Relaxed structures: Pm-3m ZrIr3(110) on Fm-3m Co2MnSi(110)

1 cell of ZrIr3(110) on 1 of Co2MnSi(110), with [001] along [1-10]; the film is strained by −0.1% and −0.1% in the plane and +0.2% along its normal. The learned potential PET-MAD placed the film on the substrate, for up to three pairs of terminations. DFT then relaxed up to 6 Å on each side of the interface, with the rest of the substrate held and the rest of the film rigid, and the same atoms of each slab alone.

The interface (12 Co, 15 Ir, 6 Mn, 6 Si and 5 Zr atoms), relaxed in r2SCAN+rVV10:
44
Lattice="3.9407 0 0 0 5.573 0 0 0 38.4" pbc="T T F"
Si 1.97 0 7.104
Co 0 1.393 7.104
Mn 1.97 2.787 7.104
Co 0 4.18 7.104
Mn 0 0 9.075
Co 1.97 1.393 9.075
Si 0 2.787 9.075
Co 1.97 4.18 9.075
Si 1.97 0 11.045
Co 0 1.393 11.045
Mn 1.97 2.787 11.045
Co 0 4.18 11.045
Mn 0 0 12.996
Co 1.97 1.391 13.027
Si 0 2.787 12.997
Co 1.97 4.182 13.027
Si 1.97 0 15.034
Co 0 1.378 14.951
Mn 1.97 2.787 15.012
Co 0 4.195 14.951
Si 0 2.787 16.804
Mn 0 0 16.928
Co 1.97 1.39 16.984
Co 1.97 4.183 16.984
Ir 0 1.475 18.866
Ir 0 4.098 18.866
Zr 1.97 0.001 20.091
Ir 1.97 2.787 20.135
Ir 0 1.37 21.564
Ir 0 4.204 21.564
Ir 1.97 0 22.928
Zr 1.97 2.787 22.924
Ir 0 1.392 24.332
Ir 0 4.181 24.329
Zr 1.97 0 25.728
Ir 1.97 2.787 25.728
Ir 0 1.383 27.119
Ir 0 4.189 27.12
Zr 1.97 2.787 28.486
Ir 1.971 5.572 28.553
Ir 0.001 1.387 29.964
Ir 3.94 4.181 29.961
Ir 1.971 2.782 31.148
Zr 1.973 0 31.229

The strained slab of Pm-3m ZrIr3(110) alone (15 Ir and 5 Zr atoms), relaxed in r2SCAN+rVV10:
20
Lattice="3.9407 0 0 0 5.573 0 0 0 25.6" pbc="T T F"
Ir 3.939 1.409 6.624
Ir 3.939 4.17 6.624
Zr 1.969 0.003 7.873
Ir 1.969 2.79 7.912
Ir 3.939 1.399 9.278
Ir 3.939 4.179 9.278
Ir 1.969 0.003 10.673
Zr 1.969 2.789 10.693
Ir 3.939 1.394 12.064
Ir 3.939 4.183 12.06
Zr 1.969 0.002 13.46
Ir 1.969 2.789 13.459
Ir 3.939 1.385 14.85
Ir 3.939 4.191 14.852
Zr 1.968 2.789 16.217
Ir 1.969 0.001 16.284
Ir 3.939 1.389 17.696
Ir 3.938 4.183 17.692
Ir 1.969 2.784 18.88
Zr 1.971 0.002 18.961

The interface (12 Co, 15 Ir, 6 Mn, 6 Si and 5 Zr atoms), relaxed in r2SCAN+rVV10:
44
Lattice="3.9407 0 0 0 5.573 0 0 0 38.4" pbc="T T F"
Si 1.97 0 7.011
Co 0 1.393 7.011
Mn 1.97 2.787 7.011
Co 0 4.18 7.011
Mn 0 0 8.982
Co 1.97 1.393 8.982
Si 0 2.787 8.982
Co 1.97 4.18 8.982
Si 1.97 0 10.952
Co 0 1.393 10.952
Mn 1.97 2.787 10.952
Co 0 4.18 10.952
Mn 0 0.001 12.907
Co 1.97 1.398 12.94
Si 0 2.782 12.903
Co 1.97 4.181 12.934
Si 1.97 0.001 14.925
Co 0 1.383 14.871
Mn 1.97 2.809 14.94
Co 0 4.176 14.864
Si 0 2.759 16.761
Mn 0 5.528 16.768
Co 1.97 1.448 16.938
Co 1.97 4.149 17.128
Ir 0 3.792 18.919
Zr 0 1.012 19.125
Ir 1.97 2.387 20.349
Ir 1.97 5.105 20.324
Ir 0 0.958 21.768
Zr 0 3.748 21.793
Ir 1.97 2.364 23.148
Ir 1.971 5.141 23.137
Zr 0 0.967 24.547
Ir 0 3.755 24.546
Ir 1.971 2.362 25.942
Ir 1.97 5.146 25.945
Ir 0.002 0.969 27.326
Zr 3.94 3.757 27.335
Ir 1.972 2.349 28.72
Ir 1.97 5.16 28.72
Zr 0.002 0.973 30.143
Ir 0.004 3.757 30.148
Ir 1.971 2.392 31.364
Ir 1.974 5.125 31.366

The strained slab of Pm-3m ZrIr3(110) alone (15 Ir and 5 Zr atoms), relaxed in r2SCAN+rVV10:
20
Lattice="3.9407 0 0 0 5.573 0 0 0 25.6" pbc="T T F"
Zr 3.937 1.211 6.654
Ir 3.937 3.997 6.725
Ir 1.966 2.618 7.907
Ir 1.966 5.376 7.906
Ir 3.936 1.21 9.305
Zr 3.937 3.997 9.399
Ir 1.966 5.395 10.75
Ir 1.966 2.598 10.75
Zr 3.937 1.21 12.142
Ir 3.937 3.997 12.142
Ir 1.966 2.605 13.537
Ir 1.966 5.389 13.541
Ir 3.938 1.212 14.922
Zr 3.936 3.999 14.931
Ir 1.967 2.592 16.316
Ir 1.965 5.403 16.315
Zr 3.938 1.215 17.738
Ir 3.94 4 17.743
Ir 1.967 2.635 18.96
Ir 1.97 5.367 18.961
